Relaxed structures: amorphous Si73Mg27 oxynitride with 73% N

A learned potential made each cell by melting and quenching, and DFT then relaxed it at 0 K.

A cell of the glass, with its volume free (Mg12N42O15Si33), relaxed in r2SCAN+rVV10:
102
Lattice="10.4691 0 0 0 10.4691 0 0 0 10.4691" pbc="T T T"
Mg 7.58 0.07 0.057
Si 4.578 8.95 0.122
Mg 3.873 5.891 0.168
O 0.017 7.061 0.16
N 4.773 2.075 0.431
N 0.096 2.56 0.632
O 5.79 9.842 0.882
N 8.233 4.261 1.05
Si 1.47 1.679 1.187
Mg 6.672 2.922 1.211
O 3.474 8.57 1.323
Mg 7.489 6.217 1.384
Si 9.739 3.705 1.639
N 0.456 5.081 1.794
Si 0.06 6.824 1.823
O 1.543 0.312 2.029
N 7.519 1.084 1.995
Si 4.247 2.392 2.023
N 2.511 2.937 1.954
N 3.233 5.837 2.133
N 5.192 3.768 2.337
Si 6.124 0.083 2.365
O 9.019 7.027 2.353
Si 2.009 4.579 2.45
Si 2.922 7.573 2.504
N 1.204 7.931 2.565
N 6.058 6.448 2.77
N 4.713 0.949 2.921
Si 4.816 5.254 2.929
N 9.676 9.999 2.866
Si 8.968 1.061 2.955
Si 0.852 9.665 2.978
N 9.662 2.706 3.065
N 6.588 9.258 3.33
Mg 8.495 8.529 3.515
Si 5.631 7.937 3.598
N 3.883 7.862 3.891
O 1.753 4.782 4.058
Si 4.827 1.155 4.638
N 4.401 5.232 4.599
Mg 7.323 5.866 4.579
N 1.432 10.086 4.556
Si 9.317 3.108 4.719
O 3.889 2.525 4.812
N 6.45 1.574 4.938
N 7.887 3.994 4.873
N 9.279 1.213 5.018
Si 4.313 6.818 5.277
N 5.931 7.416 5.252
N 8.531 7.435 5.406
Si 0.269 0.309 5.626
Si 4.072 3.925 5.605
O 10.454 3.861 5.623
Si 1.225 4.92 5.58
N 4.284 10.46 5.746
Si 6.842 3.061 5.798
Si 2.648 10.235 5.808
Si 7.673 0.787 5.855
N 0.867 6.651 6.02
Si 7.133 8.114 6.23
Si 9.9 7.622 6.368
O 10.142 9.423 6.432
N 2.529 4.052 6.541
N 7.365 9.77 6.52
N 1.656 1.045 6.606
N 5.505 3.784 6.575
N 3.595 6.742 6.73
N 7.792 2.153 6.906
O 2.282 9.065 6.942
Si 2.145 7.438 7.042
Si 2.294 2.483 7.402
Mg 5.455 9.918 7.527
N 6.705 7.547 7.811
N 9.571 7.513 8.079
Mg 3.039 5.396 8.176
N 3.924 2.395 8.338
Si 5.352 3.67 8.29
Mg 9.335 9.94 8.35
Si 7.554 1.924 8.538
O 1.1 2.723 8.484
N 1.739 7.006 8.636
N 6.342 0.804 8.912
N 4.906 5.164 8.894
Si 8.069 7.561 8.895
Mg 2.154 10.283 8.948
Si 5.862 6.552 8.991
N 6.884 3.414 9.146
N 9.592 4.209 9.111
N 9.032 1.34 9.175
Si 0.424 7.835 9.213
O 0.513 9.425 9.34
N 4.1 9.993 9.308
Si 10.162 2.627 9.387
Si 4.775 1.114 9.512
N 7.492 6.163 9.743
Si 8.098 4.525 9.78
Mg 0.674 5.267 9.847
O 8.215 8.914 9.75
O 2.473 4.762 9.954
Mg 3.044 3.001 10.133
N 5.058 7.44 10.132
O 2.16 1.26 10.271

A cell of the glass, with its volume free (Mg12N42O15Si33), relaxed in r2SCAN+rVV10:
102
Lattice="10.4562 0 0 0 10.4562 0 0 0 10.4562" pbc="T T T"
Mg 9.72 3.1 0.027
Si 2.502 3.267 0.032
Si 1.594 1.018 0.119
N 3.954 4.269 0.056
N 3.892 8.009 0.112
O 7.323 1.688 0.212
Si 0.677 5.55 0.182
N 6.865 4.234 0.525
N 1.891 9.803 0.64
Mg 7.772 9.849 0.793
N 9.559 5.458 0.936
Si 3.642 9.633 0.902
O 9.669 9.142 1.127
Si 5.264 4.248 1.248
N 1.968 6.076 1.216
Si 3.604 6.721 1.237
N 2.212 2.106 1.33
N 7.387 7.822 1.367
Si 7.03 2.349 1.731
Si 8.195 4.794 1.665
N 5.024 5.855 1.843
Si 0.64 9.428 1.882
N 5.49 2.88 2.233
N 8.536 3.149 2.195
O 7.084 0.804 2.433
Si 6.414 6.941 2.406
N 4.211 9.931 2.443
Si 1.641 6.779 2.763
N 3.229 7.451 2.793
Mg 8.974 7.916 2.752
Si 1.737 1.798 2.947
N 0.692 0.346 2.978
N 0.595 8.076 2.97
N 7.506 5.646 3.069
Mg 4.769 1.254 3.177
N 0.725 3.003 3.55
Si 4.198 8.641 3.541
Si 9.475 2.992 3.651
N 5.654 7.742 3.716
O 8.532 9.674 3.74
O 3.058 1.776 3.895
Mg 4.261 5.827 3.883
Si 7.557 0.574 3.992
N 1.688 5.789 4.118
Si 9.955 0.105 4.19
N 8.947 1.521 4.378
N 9.577 4.493 4.524
Si 0.888 4.392 4.604
Si 8.297 5.588 4.659
O 8.714 7.239 4.742
N 6.2 0.397 4.961
Mg 1.387 7.636 5.211
Mg 6.532 8.587 5.297
N 3.551 8.866 5.274
N 4.506 4.641 5.521
N 10.31 9.609 5.564
Mg 2.895 2.219 5.744
N 1.737 3.897 6.029
Si 9.318 8.232 6.043
N 7.514 5.144 6.179
O 6.259 2.8 6.291
N 2.014 0.551 6.372
Si 5.93 4.419 6.449
Si 3.085 4.849 6.436
O 5.449 7.342 6.427
Si 6.026 1.215 6.474
O 2.84 6.503 6.573
Si 3.933 7.718 6.558
Si 3.352 10.096 6.607
N 0.065 7.304 6.709
N 7.907 8.627 6.813
Si 0.513 0.136 6.866
N 4.439 0.907 7.145
N 10.065 1.391 7.533
O 10.032 4.788 7.526
O 7.003 0.609 7.614
Mg 0.753 3.161 7.843
Si 8.357 4.679 7.754
Mg 6.723 6.909 7.793
N 3.517 8.785 7.868
O 3.309 4.249 7.964
Si 10.194 6.382 8.02
N 5.852 5.021 8.1
Si 7.396 9.567 8.109
O 0.515 9.697 8.345
O 8.494 6.275 8.503
N 8.298 3.381 8.79
Si 9.891 0.47 8.947
Si 4.224 1.311 8.939
Si 4.645 4.171 8.904
N 6.285 8.588 8.908
N 5.364 2.592 9.077
Si 4.697 8.851 9.247
N 2.621 1.859 9.345
Mg 1.726 8.423 9.275
O 8.538 9.959 9.263
N 0.483 6.806 9.459
Si 6.949 2.976 9.649
N 1.071 4.028 9.97
N 4.42 10.397 9.973
N 10.401 1.194 10.35
Mg 8.86 7.237 10.452

A cell of the glass, with its volume free (Mg12N42O15Si33), relaxed in r2SCAN+rVV10:
102
Lattice="10.5289 0 0 0 10.5289 0 0 0 10.5289" pbc="T T T"
N 2.481 1.898 0.102
Si 9.367 3.914 0.22
Si 2.541 7.891 0.427
Mg 4.039 4.092 0.566
N 2.661 9.66 0.641
N 10.22 5.311 0.749
Si 6.961 5.557 0.656
N 9.398 8.042 0.675
Si 1.38 5.346 0.914
N 4.186 7.761 0.888
Si 4.366 9.409 0.975
Si 9.926 9.663 1.115
Si 7.892 1.559 1.178
N 5.423 5.361 1.241
N 6.29 1.778 1.429
N 1.72 6.93 1.553
Si 9.517 6.637 1.699
N 8.921 2.985 1.847
N 8.964 0.409 1.86
N 8.011 5.689 2.042
Si 4.993 6.786 2.018
N 2.102 4.601 2.207
O 0.452 9.409 2.286
O 4.235 3.146 2.356
O 4.551 10.223 2.359
Mg 2.046 10.408 2.446
Si 9.742 1.639 2.81
Si 5.62 2.498 2.785
N 6.05 7.842 2.824
Mg 2.399 2.88 2.928
Si 8.25 4.267 2.978
Si 2.311 6.027 3.107
N 0.817 1.559 3.215
N 9.761 7.094 3.316
O 6.722 3.656 3.513
N 3.961 6.495 3.551
O 7.104 10.171 3.73
Si 5.484 10.373 3.707
Mg 7.712 7.152 3.785
N 5.145 1.479 4.143
Mg 0.159 8.773 4.073
O 8.801 1.708 4.181
Si 5.256 7.618 4.317
N 9.155 4.535 4.377
N 2.156 10.101 4.395
Si 10.167 5.951 4.537
N 1.387 5.963 4.563
Mg 5.419 4.953 4.725
Si 8.151 0.278 4.834
Si 1.474 1.136 4.762
N 4.843 9.281 4.902
N 2.538 2.501 4.986
N 6.261 6.721 5.312
N 9.396 9.802 5.327
Si 4.165 2.189 5.401
Si 3.271 9.608 5.528
Mg 8.083 3.147 5.602
O 9.604 6.788 5.853
N 7.244 0.901 6.06
N 4.902 3.508 6.127
Mg 2.497 6.655 6.113
O 3.735 0.712 6.432
N 0.889 0.826 6.371
Mg 1.892 4.047 6.463
N 2.95 8.51 6.701
Mg 5.682 10.201 6.717
Si 10.207 10.169 6.762
Mg 6.877 6.991 7.267
Si 2.218 1.148 7.436
Si 10.12 7.092 7.406
N 3.39 5.357 7.516
N 0.893 5.968 7.525
N 0.304 8.751 7.496
Si 7.553 1.414 7.61
N 7.844 3.053 7.668
Si 4.743 4.334 7.67
O 6.245 5.215 7.824
O 9.282 0.675 7.978
N 2.117 2.703 7.992
O 5.989 8.67 7.964
Si 1.959 8.782 8.052
N 8.728 7.127 8.337
N 6.296 0.723 8.477
Si 2.176 5.897 8.627
N 2.301 10.418 8.583
Si 6.898 3.95 8.754
N 5.208 3.485 9.148
Si 6.38 9.72 9.13
N 2.226 7.555 9.302
Si 9.766 1.274 9.532
Si 1.688 3.042 9.595
N 10.43 2.877 9.809
Si 8.369 7.803 9.815
O 7.817 9.361 9.762
Mg 5.241 1.624 10.002
N 2.134 4.737 9.981
O 8.27 1.519 10.13
Si 1.919 0.343 10.2
N 7.77 4.346 10.199
N 0.171 0.077 10.336
O 7.074 6.968 10.382
O 5.298 10.037 10.361

A cell of the glass, with its volume free (Mg12N42O15Si33), relaxed in r2SCAN+rVV10:
102
Lattice="10.4701 0 0 0 10.4701 0 0 0 10.4701" pbc="T T T"
Mg 0.73 6.097 0.13
N 4.904 7.908 0.153
N 5.3 2.384 0.314
Si 7.99 6.479 0.283
N 2.222 9.16 0.313
N 10.154 2.884 0.547
Si 2.91 0.292 0.632
N 4.168 4.972 0.844
Si 1.318 3.302 0.853
Si 5.228 6.33 0.904
Si 6.876 2.752 0.958
Si 0.101 1.242 1.088
N 1.869 1.594 1.26
N 7.634 1.34 1.506
Si 4.724 3.53 1.556
Mg 6.036 10.435 1.592
O 4.103 0.042 1.679
Mg 2.516 7.679 1.808
N 8.324 6.154 1.875
N 6.339 3.89 2.166
O 1.01 6.511 2.183
N 1.544 3.834 2.437
N 5.621 6.479 2.578
N 10.102 0.971 2.689
Si 7.027 5.443 2.759
Si 8.551 1.785 2.899
N 4.045 2.743 2.85
Si 2.429 2.44 3.114
Mg 9.644 7.046 3.074
Si 1.234 5.269 3.324
N 6.229 9.111 3.383
N 3.549 8.151 3.483
N 8.613 3.205 3.64
Mg 4.114 10.238 3.625
Si 5.223 7.743 3.662
O 2.404 0.686 3.82
N 9.348 8.844 4.025
Si 9.857 0.055 4.083
N 8.11 0.619 4.14
Mg 5.475 3.168 4.235
N 10.294 5.491 4.242
Si 7.677 9.342 4.253
N 7.384 5.468 4.411
N 2.6 5.563 4.421
Si 8.864 4.568 4.504
N 2.051 2.813 4.811
Si 3.066 7.21 4.869
N 5.58 1.308 5.183
Si 1.742 1.209 5.258
N 0.27 0.383 5.521
Si 2.833 4.19 5.54
N 4.829 7.321 5.535
Si 7.198 0.893 5.59
N 1.864 7.899 5.834
Mg 6.098 5.605 5.947
Mg 10.408 8.707 5.943
N 7.412 9.65 5.941
N 4.49 4.042 5.952
O 9.13 4.367 6.147
Mg 0.44 5.608 6.196
O 2.886 0.872 6.568
Si 4.681 0.984 6.573
O 8.018 1.927 6.56
O 4.737 9.859 6.745
O 1.85 4.392 6.8
Si 4.908 8.276 7.058
Si 8.176 3.524 7.2
N 9.03 7.729 7.292
N 6.708 4.273 7.419
Si 7.827 8.909 7.424
Si 1.929 7.82 7.523
Mg 9.69 1.126 7.609
Si 5.116 3.716 7.557
N 5.094 1.955 7.916
N 0.883 6.556 7.992
N 6.323 8.207 8.046
O 1.086 1.579 8.128
N 3.574 7.911 8.1
Si 2.215 0.462 8.173
Mg 1.031 3.488 8.235
N 1.333 9.414 8.21
N 9.399 3.161 8.343
O 8.451 10.171 8.274
O 4.153 4.556 8.633
Si 9.842 6.964 8.556
N 3.38 0.665 9.458
Si 5.052 1.228 9.516
N 9.217 5.687 9.723
Si 6.186 8.651 9.711
Si 3.389 8.004 9.821
Si 9.174 3.805 9.865
Si 3.219 5.063 9.896
O 10.309 7.908 9.945
Si 0.703 9.297 9.866
N 6.099 10.352 9.944
N 1.78 4.17 9.993
Mg 8.226 0.013 10.187
O 7.662 3.541 10.293
N 2.61 6.637 10.27
N 10.238 0.067 10.445
O 6.5 5.902 10.439
O 7.659 8.161 10.394
